Relaxed surfaces of CdAl2S4 (I-4)

Miller indices refer to the conventional cell with roughly a = 5.6 Å, c = 10.2 Å. A slab's termination, or an adsorbate's site, needn't be the most stable one. Unless it was free, the lattice is the bulk crystal's, which may come from another functional.

A (101) slab (6 Al, 3 Cd and 12 S atoms), relaxed in r2SCAN with the first 7 atoms held:
21
Lattice="5.5962 0 0 -2.7981 5.8037 0 0 0 27.6979" pbc="T T F"
S 1.233 5.01 12.093
Cd 2.798 3.106 12.73
S 1.322 1.158 13.445
Al 0 5.333 13.955
S -1.233 3.587 14.679
Al 0 1.757 15.181
S 1.476 5.773 15.605
S 3.969 1.923 7.117
Cd 5.346 0.291 8.205
S 1.349 3.873 8.565
Al 2.873 2.242 8.954
S 1.638 0.502 9.825
Al -0.014 4.417 10.245
S 4.266 2.663 10.751
S 1.172 2.289 17.081
Cd 2.768 0.426 17.538
S -1.392 4.199 18.394
Al -0.009 2.477 18.986
S 4.277 0.748 19.648
Al 2.417 4.552 19.584
S 1.383 2.986 20.64

A (100) slab (8 Al, 4 Cd and 16 S atoms), relaxed in r2SCAN:
28
Lattice="5.5962 0 0 0 10.1692 0 0 0 25.7267" pbc="T T F"
S 1.095 6.282 7.041
S 4.167 8.919 7.355
Al 0.013 7.576 8.394
Cd 2.525 5.565 8.803
Al 3.124 9.729 9.029
S 1.346 8.804 9.886
S 4.017 1.355 9.995
S 4.43 6.471 10.087
S 1.34 3.72 10.219
Al 5.575 5.064 11.421
Cd 0.035 0.053 11.527
Al 2.781 2.553 11.485
S 4.273 3.731 12.701
S 1.21 6.457 12.737
S 1.588 1.372 12.99
S 4.121 8.815 13.026
Cd 2.763 5.138 14.199
Al 0.017 7.637 14.242
Al 2.819 10.148 14.306
S 1.458 8.805 15.508
S 3.965 1.386 15.64
S 4.378 6.44 15.732
S 1.452 3.719 15.84
Al 5.27 4.645 16.698
Cd 0.273 0.48 16.924
Al 2.785 2.491 17.332
S 4.227 3.834 18.372
S 1.703 1.197 18.685

A (110) slab (16 Al, 8 Cd and 32 S atoms), relaxed in r2SCAN:
56
Lattice="7.9142 0 0 0 10.1692 0 0 0 30.2084" pbc="T T F"
S 1.246 5.449 7.015
S 3.65 8.712 7.166
Al 2.484 7.029 7.913
S 5.63 1.385 8.456
Al 3.91 10.067 8.913
S 2.073 1.288 9.124
Al 0.52 5.531 9.129
S 6.202 6.145 9.204
Cd 7.621 0.395 9.505
Cd 5.626 3.608 9.686
S 2.063 6.796 10.023
S 0.184 3.768 10.736
S 4.226 8.967 10.875
Al 2 2.425 11.05
Al 5.931 7.511 11.014
S 7.787 8.833 11.309
S 3.796 3.706 11.38
S 1.771 1.319 13
Cd 0.012 5.022 13.025
S 5.776 6.392 12.983
Cd 3.965 0.016 13.068
S 6.117 1.41 13.136
Al 7.866 10.142 13.147
Al 3.951 5.074 13.167
S 2.134 6.407 13.275
S 4.035 3.738 14.987
S 0.032 8.805 14.972
Al 5.955 2.557 15.072
Al 1.959 7.642 15.137
S 7.882 3.721 15.236
S 3.879 8.823 15.221
S 5.78 1.322 16.933
Al 3.963 10.159 17.042
Al 0.048 5.057 17.061
Cd 3.95 5.101 17.141
S 1.797 6.495 17.072
S 2.138 1.308 17.225
S 6.144 6.403 17.209
Cd 7.902 10.106 17.184
S 4.118 8.79 18.828
S 0.127 3.749 18.899
Al 1.984 2.427 19.195
Al 5.915 7.509 19.159
S 3.688 3.882 19.334
S 7.73 8.852 19.472
S 5.851 1.712 20.185
Cd 2.288 8.693 20.522
Cd 0.294 5.48 20.704
S 1.712 1.06 21.005
Al 7.395 0.446 21.079
S 5.841 6.373 21.084
Al 4.004 4.983 21.295
S 2.284 6.47 21.753
Al 5.43 1.944 22.296
S 4.264 3.628 23.043
S 6.668 0.365 23.194

A (211) slab (10 Al, 5 Cd and 20 S atoms), relaxed in r2SCAN with the first 13 atoms held:
35
Lattice="6.443 0 0 -0.848 10.1699 0 0 0 26.3878" pbc="T T F"
S 3.411 9.198 11.007
Al 4.804 4.984 11.443
S 2.695 5.641 11.907
Cd 4.013 1.337 12.05
S 1.617 2.106 12.443
S 0.188 8.743 12.844
Al 1.582 4.214 13.265
S 5.841 4.781 13.437
Al 0.791 0.567 13.873
S 5.126 1.225 14.337
Cd 5.595 7.09 14.481
S 3.2 7.859 14.873
S 2.618 4.327 15.274
S 4.141 0.849 7.629
S 2.71 7.356 7.81
S 1.494 3.608 8.172
Cd -0.023 1.637 8.598
Al 3.241 2.518 8.73
Al 2.52 9.189 8.908
S 0.353 9.827 9.395
Cd 1.696 5.962 9.533
S 5.66 6.47 10.014
S 4.795 3.01 10.271
Al 5.579 8.574 10.86
S 1.87 0.385 15.828
Al 3.21 9.941 15.761
Al 2.386 6.322 16.341
S 0.235 6.962 16.788
Cd 1.802 2.638 17.077
S 5.84 3.355 17.489
Al 5.275 5.455 17.606
S 4.208 9.985 17.728
S 3.38 6.16 18.31
Al 4.467 1.797 18.362
S 2.724 2.451 19.354
